Relaxed surfaces of ZnAl2O4 (R-3)

Miller indices refer to the conventional cell with roughly a = 13.6 Å, c = 9.2 Å. A slab's termination, or an adsorbate's site, needn't be the most stable one. Unless it was free, the lattice is the bulk crystal's, which may come from another functional.

A (11-20) slab (24 Al, 48 O and 12 Zn atoms), relaxed in r2SCAN:
84
Lattice="8.5536 0 0 3.3163 8.6082 0 0 0 26.5116" pbc="T T F"
O 6.236 8.48 7.028
O 7.12 1.248 7.316
O 8.438 4.25 7.343
Zn 7.451 7.203 7.308
Zn 8.62 2.373 7.394
O 9.427 6.978 7.466
O 4.554 2.53 7.684
O 6.13 5.759 7.882
Al 9.602 5.344 8.096
Al 10.473 8.268 8.087
O 2.659 4.708 8.155
Al 1.848 0.129 8.319
O 1.658 1.925 8.29
Zn 4.268 5.886 8.34
O 3.596 7.806 8.269
Al 3.098 2.986 8.442
Al 5.906 1.913 8.483
Al 7.182 4.622 8.588
O 6.771 3.15 9.42
O 6.131 0.367 9.465
O 8.475 5.477 9.539
O 5.757 8.342 9.957
O 3.561 2.897 10.148
O 4.609 5.604 10.296
Zn 3.108 1.235 11.007
Al 5.385 6.993 11.025
Al 6.165 0.116 11.249
Al 4.196 4.15 11.178
Al 8.424 5.824 11.282
Zn 7.243 2.981 11.366
O 9.686 7.008 11.637
O 7.516 1.091 11.846
O 6.864 6.44 11.827
O 4.692 0.692 12.015
O 8.637 4.223 11.985
O 5.581 3.631 12.131
O 1.677 1.86 12.215
O 4.196 7.598 12.191
O 2.889 4.526 12.309
Al 0.483 0.645 12.634
Zn 2.708 6.424 12.718
Al 1.514 3.531 12.751
Al 4.421 0.773 13.761
Zn 6.543 6.489 13.794
Al 5.452 3.659 13.877
O 6.363 8.387 14.203
O 4.258 2.444 14.296
O 5.055 5.315 14.32
O 0.354 0.673 14.38
O 5.851 0.081 14.527
O 9.797 3.612 14.496
O 6.972 3.213 14.666
O 10.941 6.472 14.685
O 8.118 5.904 14.874
Zn 7.246 1.323 15.146
Al 9.381 7.088 15.229
Al 1.739 0.154 15.333
Al 8.323 4.188 15.262
Zn 2.827 3.069 15.504
Al 3.866 5.919 15.486
O 4.642 7.308 16.216
O 2.374 1.407 16.363
O 3.494 4.57 16.555
O 8.358 3.937 17.047
O 9.33 7.435 16.973
O 7.718 1.154 17.091
Al 10.623 8.29 17.923
Al 8.583 2.391 18.029
Al 2.837 1.318 18.07
O 4.277 2.38 18.221
Al 4.087 4.175 18.193
O 5.655 5.107 18.243
Zn 4.983 7.026 18.172
Al 7.332 4.645 18.425
Al 8.203 7.568 18.415
O 6.592 8.205 18.356
O 3.122 7.153 18.629
O 1.381 1.774 18.827
O 8.378 5.934 19.046
Zn 5.869 1.931 19.118
O 6.05 0.054 19.169
O 7.368 3.056 19.195
Zn 10.354 5.709 19.204
O 3.015 4.432 19.484

A (02-21) slab (36 Al, 72 O and 18 Zn atoms), relaxed in r2SCAN:
126
Lattice="10.0762 0 0 -0.5922 10.0588 0 0 0 28.8777" pbc="T T F"
O 1.648 9.813 6.827
Zn 0.887 8.256 7.127
O 0.397 6.594 7.431
O 7.608 5.712 7.589
O 4.544 5.465 7.654
Zn 3.231 3.904 7.79
Al 2.595 1.076 7.853
O 4.118 2.167 7.864
O 1.501 2.434 7.881
Zn 5.906 9.793 8.039
O 4.296 8.755 8.13
O 7.484 8.919 8.051
Al 9.175 5.867 8.265
Al 6.191 5.26 8.357
Al 4.321 7.029 8.394
O 9.454 4.275 9.097
Al 0.863 3.353 9.202
O 6.23 3.759 9.239
O 2.166 4.542 9.233
Al 5.119 2.383 9.301
O 5.872 6.821 9.438
O 2.823 7.226 9.378
O 2.834 0.296 9.481
O 6.113 0.96 9.499
Al 7.415 7.972 9.462
Al 3.254 8.976 9.585
O 8.832 6.952 9.781
Zn 7.946 3.63 10.194
Al 2.344 5.83 10.347
O 0.891 2.436 10.741
O 4.124 2.714 10.715
O 7.168 9.053 10.9
Al 7.015 0.616 10.97
Zn 2.593 1.517 10.987
O 4.09 8.74 11.118
O 8.209 1.911 11.152
O 3.788 5.545 11.33
Al 9.319 6.239 11.323
O 0.931 5.739 11.374
Zn 5.051 7.045 11.361
O 8.063 5.038 11.59
Al 9.772 1.982 11.956
Al 4.186 3.952 11.953
O 5.919 0.776 12.343
Zn 8.285 8.974 12.517
O 2.991 0.419 12.574
Al 3.986 9.731 12.567
O 0.109 0.409 12.663
O 9.24 7.298 12.736
O 5.742 3.935 12.761
Zn 1.226 4.533 12.919
O 6.151 6.751 12.932
Al 6.97 5.179 12.951
O 2.92 3.547 13.121
O 9.875 3.226 13.202
Al 1.583 0.186 13.611
Zn 6.09 2.226 13.626
O 4.288 8.689 13.96
O 7.137 9.146 14.085
Al 5.871 7.936 14.226
Al 0.049 7.232 14.26
O 1.103 8.646 14.321
O 7.852 4.837 14.439
O 1.04 5.78 14.438
O 7.789 1.971 14.557
Al 8.843 3.385 14.618
Al 3.021 2.681 14.651
O 1.755 1.471 14.792
O 4.604 1.928 14.918
Al 7.901 0.373 15.267
Zn 2.802 8.391 15.251
O 9.093 7.391 15.676
O 5.972 7.07 15.757
O 2.741 3.866 15.946
Al 1.922 5.438 15.927
Zn 7.666 6.084 15.958
O 9.728 3.32 16.141
O 3.15 6.683 16.117
O 9.376 0.15 16.215
O 6.493 0.139 16.304
Al 4.906 0.887 16.311
Zn 0.606 1.643 16.361
O 2.973 9.841 16.534
Al 4.706 6.665 16.925
Al 9.196 8.636 16.921
O 0.829 5.579 17.288
Zn 3.841 3.572 17.516
O 7.961 4.878 17.503
O 5.104 5.072 17.548
Al 9.649 4.378 17.555
O 0.683 8.706 17.726
O 4.802 1.877 17.76
Zn 6.299 9.101 17.89
Al 1.877 10.001 17.908
O 1.724 1.564 17.978
O 8.001 8.182 18.137
O 4.768 7.903 18.163
Al 6.548 4.787 18.53
Zn 0.946 6.987 18.684
O 0.06 3.665 19.096
Al 5.638 1.641 19.293
O 6.65 0.263 19.397
Al 1.477 2.645 19.416
O 3.02 3.796 19.44
O 2.779 9.657 19.378
O 6.069 3.391 19.5
O 6.726 6.075 19.644
O 2.662 6.858 19.639
Al 3.773 8.235 19.576
Al 8.029 7.264 19.676
O 9.514 6.342 19.78
Al 4.571 3.588 20.484
Al 2.701 5.357 20.521
Al 9.793 4.75 20.613
O 4.596 1.862 20.748
Zn 2.986 0.824 20.838
O 1.408 1.698 20.827
O 7.391 8.183 20.997
O 4.774 8.45 21.014
Al 6.297 9.541 21.025
Zn 5.661 6.713 21.087
O 4.348 5.152 21.223
O 1.284 4.905 21.289
O 8.495 4.023 21.447
Zn 8.005 2.361 21.751
O 7.244 0.804 22.05

A (10-11) slab (24 Al, 48 O and 12 Zn atoms), relaxed in r2SCAN:
84
Lattice="8.5536 0 0 -2.6187 8.1429 0 0 0 29.4156" pbc="T T F"
Zn 5.971 4.536 7.215
O 3.983 5.133 7.563
O 5.876 0.022 7.72
O -1.507 5.854 7.746
O 5.185 2.846 7.785
Al 3.584 6.641 8.409
Al 3.936 3.744 8.571
Al 5.67 1.4 8.682
O 2.071 6.215 9.255
Al 6.548 6.085 9.387
Zn 0.792 7.576 9.36
O 4.932 6.806 9.569
O 4.187 1.178 9.732
O 0.405 3.935 9.775
O 6.916 1.792 9.862
O 3.249 3.912 10.113
O 6.247 4.515 10.215
O -0.863 7.174 10.204
Al 1.73 4.834 10.302
Al -1.004 3.315 10.494
Zn 7.292 0.102 10.819
Zn 4.708 4.34 11.406
Al 4.389 1.125 11.519
O 2.966 8.005 11.762
Al -1.036 7.646 11.898
O 1.665 5.43 11.976
O 0.119 0.435 12.142
O -0.645 3.176 12.243
O 2.947 0.511 12.338
O 4.846 2.615 12.328
O 4.417 5.764 12.687
Al 2.826 6.538 12.708
O -1.293 6.191 12.841
Zn 0.095 4.816 13.004
Al -0.285 1.755 13.216
Al 5.804 5.849 13.771
Al 5.489 2.654 13.976
O 6.79 1.481 14.125
Zn 2.744 1.084 14.222
O 1.038 2.084 14.34
O 2.454 6.962 14.376
O 5.996 4.257 14.505
O 0.636 4.843 14.91
O 4.179 2.138 15.04
O 5.595 7.016 15.075
Zn 3.888 8.016 15.194
O -0.158 7.619 15.291
Al 1.144 6.446 15.44
Al 0.829 3.251 15.644
Al -1.636 7.345 16.2
Zn 6.537 4.284 16.412
O -0.628 2.909 16.575
Al 3.806 2.562 16.708
O 2.215 3.336 16.728
O 6.304 0.447 17.077
O 1.786 6.485 17.087
O -1.277 5.924 17.172
O 0.578 0.522 17.274
O 4.968 3.67 17.44
Al 7.669 1.454 17.518
O 3.667 1.095 17.654
Al 2.243 7.975 17.897
Zn 1.925 4.76 18.009
Zn 1.959 0.855 18.597
Al -0.917 5.785 18.922
Al 4.903 4.266 19.113
O 7.496 1.926 19.212
O 0.386 4.585 19.201
O 3.383 5.188 19.303
O 6.228 5.165 19.641
O -0.283 7.308 19.554
O 2.446 7.922 19.684
O 1.7 2.294 19.846
Al 0.085 3.015 20.029
Zn 5.84 1.524 20.056
O 4.562 2.885 20.161
Al 0.962 7.7 20.734
Al 2.696 5.356 20.845
Al 3.048 2.459 21.007
O 1.448 6.254 21.631
O 3.375 0.935 21.695
O -0.414 3.246 21.669
O 2.649 3.967 21.853
Zn 0.661 4.564 22.201

A (21-31) slab (36 Al, 72 O and 18 Zn atoms), relaxed in r2SCAN:
126
Lattice="8.5536 0 0 -0.6976 14.6461 0 0 0 26.1772" pbc="T T F"
O 2.659 9.358 6.918
O 7.877 9.695 6.909
O 5.249 14.376 7.244
Zn 7.214 11.222 7.406
Zn 5.218 1.327 7.624
O 4.365 4.741 7.575
Zn 1.897 7.965 7.766
Al 3.21 10.446 8.057
O 5.932 7.827 8.155
Al 7.444 8.594 8.19
O 2.874 12.073 8.241
O 6.43 2.7 8.392
Al 5.784 4.335 8.448
O 0.218 7.391 8.403
O 0.828 1.998 8.626
O 3.797 1.863 8.774
Al 3.254 5.247 8.834
O 6.459 12.169 8.77
Al 5.63 13.762 8.79
O 3.225 6.989 8.879
Al 2.218 1.254 9.206
Al 4.643 7.983 9.241
Al 7.789 1.925 9.264
O 7.062 5.238 9.269
O 1.551 4.943 9.418
O 4.06 9.672 9.387
Al 0.096 6.019 9.486
O 7.459 0.211 9.647
Al 2.727 12.988 9.682
O 1.452 14.23 9.681
O 7.433 9.606 9.751
O 4.448 4.367 10.037
O 4.289 13.764 9.955
Al 6.876 11.201 10.234
Al 4.208 2.643 10.319
Zn -0.334 13.973 10.571
O 7.975 2.783 10.82
Zn 1.146 3.642 10.831
O 2.564 2.127 10.934
Zn 5.942 5.626 10.871
O 5.193 7.375 10.851
O 2.454 11.846 11.018
O -0.356 12.076 10.987
Zn 3.88 10.535 11.142
O -0.022 6.696 11.162
Zn 8.006 8.629 11.344
O 5.391 1.989 11.396
O 5.613 11.378 11.419
Zn 5.336 0.027 11.617
Al 0.994 11.473 11.917
Al 6.784 2.834 12.089
O 0.728 0.318 12.239
O 0.911 9.724 12.177
Al 2.312 1.028 12.352
O 6.317 4.492 12.398
Al 5.093 8.037 12.476
O 3.71 9.119 12.502
O 1.244 4.519 12.622
O 2.898 14.51 12.591
Al 0.568 6.153 12.745
O 6.638 8.838 12.743
O 6.056 13.94 12.767
Al 5.749 12.215 12.961
Al 2.107 8.956 13.217
Al 7.986 0.372 13.432
O 1.8 7.231 13.411
O 1.218 12.333 13.434
O 7.31 2.006 13.555
O 4.958 6.661 13.586
O 4.146 12.052 13.675
Al 2.764 13.134 13.701
O 2.237 2.033 13.78
Al 6.241 5.497 13.825
O 7.826 6.207 13.938
O 6.945 11.447 14
Al 1.769 3.691 14.088
Al 6.862 9.698 14.26
Zn 3.218 6.498 14.56
O 3.162 4.536 14.782
O 2.244 9.793 14.759
Zn -0.15 12.542 14.833
Zn 3.976 10.636 15.035
O -0.675 14.475 15.015
O 5.99 4.398 15.243
O -0.341 9.095 15.19
O 5.402 9.325 15.159
Zn 2.612 0.899 15.307
Zn 7.408 2.883 15.346
O 2.663 13.796 15.326
O 0.579 3.741 15.357
Zn 8.19 7.198 15.606
Al 4.346 3.882 15.858
Al 0.98 9.97 15.943
O 4.106 2.158 16.14
O 3.567 7.407 16.222
O 0.423 11.564 16.426
O 1.095 6.314 16.53
O 6.404 6.941 16.496
Al 5.129 8.183 16.496
Al 8.457 0.506 16.692
O 7.002 1.581 16.759
O 3.796 11.499 16.79
O 1.492 1.287 16.908
Al 0.765 4.6 16.914
Al 3.213 13.188 16.936
Al 6.336 5.271 16.971
Al 5.3 1.278 17.343
O 4.631 14.182 17.298
O 4.757 4.662 17.403
Al 2.226 7.409 17.387
O 1.397 9.002 17.407
O 7.726 4.527 17.551
Al 2.769 2.189 17.73
O 2.123 3.825 17.785
O 7.638 13.78 17.774
O 4.982 9.098 17.936
Al 0.412 12.577 17.987
O 1.925 13.344 18.022
Al 4.646 10.725 18.12
Zn 5.959 13.206 18.412
O 4.189 1.784 18.602
Zn 3.336 5.198 18.553
Zn 0.642 9.949 18.771
O 2.607 6.795 18.933
O -0.021 11.476 19.268
O 5.197 11.813 19.259
